Relaxed structures: Zn0.875Mg0.125Se/Zn0.5625Mg0.4375S0.6875Se0.3125 on GaAs(001)

Each layer is strained to the substrate's lattice, and an alloy is one quasirandom cell.

Bulk Zn0.5625Mg0.4375S0.6875Se0.3125, strained in its (001) plane (7 Mg, 11 S, 5 Se and 9 Zn atoms), relaxed in r2SCAN+rVV10:
32
Lattice="7.9917 0 0 0 7.9917 0 0 0 10.969" pbc="T T T"
Mg 3.945 4 0.687
Zn 0.036 7.917 0.734
Zn 3.964 7.971 0.673
Zn 0.029 4.075 0.758
S 5.981 7.991 1.926
S 6.028 3.991 1.975
S 2.017 7.98 2.031
S 1.943 4.003 2.101
Zn 1.978 1.971 3.35
Zn 2.03 6.017 3.33
Mg 5.943 5.998 3.317
Mg 6.04 1.988 3.359
S 3.941 2.018 4.663
S 3.928 5.975 4.676
S 0.082 1.949 4.757
Se 0.058 6.032 4.752
Mg 3.943 7.989 6.031
Zn 0.035 0.046 6.136
Mg 3.893 4.001 6.112
Mg 0.112 3.937 6.211
Se 6.018 7.949 7.522
Se 1.964 0 7.621
Se 5.972 4.061 7.586
S 2.035 4 7.703
Zn 2.041 2.031 8.989
Mg 5.939 1.992 9.024
Zn 1.988 5.964 9.018
Zn 6.018 6.024 9.047
S 0.022 5.989 10.349
S 3.987 6.048 10.295
S 3.92 1.937 10.361
Se 0.07 2.008 10.409

A superlattice of the two layers (13 Mg, 18 S, 30 Se and 35 Zn atoms), relaxed in r2SCAN:
96
Lattice="7.9917 0 0 0 7.9917 0 0 0 33.6284" pbc="T T T"
Mg 3.968 3.989 0.619
Zn 3.97 0.022 0.653
Zn 0.028 0.081 0.728
Zn 0.026 3.939 0.716
Se 2.019 0.012 2.138
Se 5.978 0.021 2.096
Se 6.022 3.989 2.13
Se 1.972 3.993 2.172
Zn 6.01 6.009 3.529
Zn 2.008 1.994 3.561
Zn 5.994 1.996 3.55
Zn 1.994 6.005 3.563
Se 0.01 1.994 4.96
Se 3.996 2 4.974
Se 0 5.999 4.979
Se 4.008 5.995 4.97
Zn 0.02 0.014 6.384
Zn 3.987 0.008 6.392
Zn 0.02 3.981 6.388
Zn 3.989 3.99 6.395
Se 6.008 0.04 7.775
Se 6.004 3.941 7.79
Se 2.001 4.001 7.845
Se 1.994 7.986 7.832
Zn 1.995 1.988 9.263
Zn 6.017 1.978 9.251
Zn 1.984 6.003 9.284
Mg 6.009 5.996 9.272
Se 0.007 2.005 10.718
Se 4.009 1.952 10.667
Se 3.948 6.04 10.733
Se 0.052 5.981 10.785
Zn 0.018 0.016 12.162
Zn 3.99 0.019 12.171
Zn 0.021 3.976 12.205
Mg 3.997 3.98 12.196
Se 1.994 0.012 13.603
Se 6.009 0 13.592
Se 1.954 3.985 13.689
Se 6.057 3.995 13.68
Zn 1.977 6.022 15.05
Zn 1.973 1.969 15.067
Zn 6.022 1.968 15.062
Zn 6.02 6.022 15.071
Se 3.993 1.948 16.432
Se 0.007 1.984 16.513
Se 0.014 6.006 16.518
Se 3.988 6.043 16.452
Zn 0.014 0.003 17.948
Zn 3.98 0.015 17.914
Zn 0.023 3.992 17.929
Mg 3.978 3.98 17.938
S 2.007 0.02 19.247
S 5.983 0.016 19.182
S 6.054 3.97 19.22
S 1.937 3.971 19.302
Zn 2.022 6.013 20.518
Mg 5.966 5.996 20.543
Zn 1.973 1.974 20.612
Mg 6.021 1.984 20.625
S 3.931 2.017 21.931
S 3.927 5.97 21.88
S 0.069 1.947 22.01
Se 0.071 6.019 21.984
Mg 3.944 7.967 23.271
Zn 0.036 0.034 23.376
Mg 3.891 4.017 23.356
Mg 0.096 3.931 23.461
Se 5.961 4.047 24.84
Se 6.015 7.937 24.766
S 2.026 4.003 24.943
Se 1.965 7.984 24.868
Zn 2.036 2.033 26.235
Mg 5.929 1.971 26.281
Zn 1.976 5.959 26.28
Zn 6.01 6.016 26.298
S 3.911 1.943 27.623
S 0.011 5.979 27.616
S 3.978 6.048 27.557
Se 0.064 2.016 27.669
Mg 3.951 4.007 28.928
Zn 3.944 7.975 28.912
Zn 0.026 4.073 29.018
Zn 0.035 7.917 28.963
S 5.977 0 30.143
S 6.014 4 30.24
S 1.998 7.975 30.281
S 1.959 4.012 30.362
Zn 1.974 1.97 31.609
Mg 6.021 1.967 31.586
Zn 2.029 6.024 31.613
Mg 5.937 6.03 31.56
S 3.946 1.937 32.908
S 0.057 1.996 32.988
Se 0.032 6.015 33.015
S 3.944 6.065 32.955
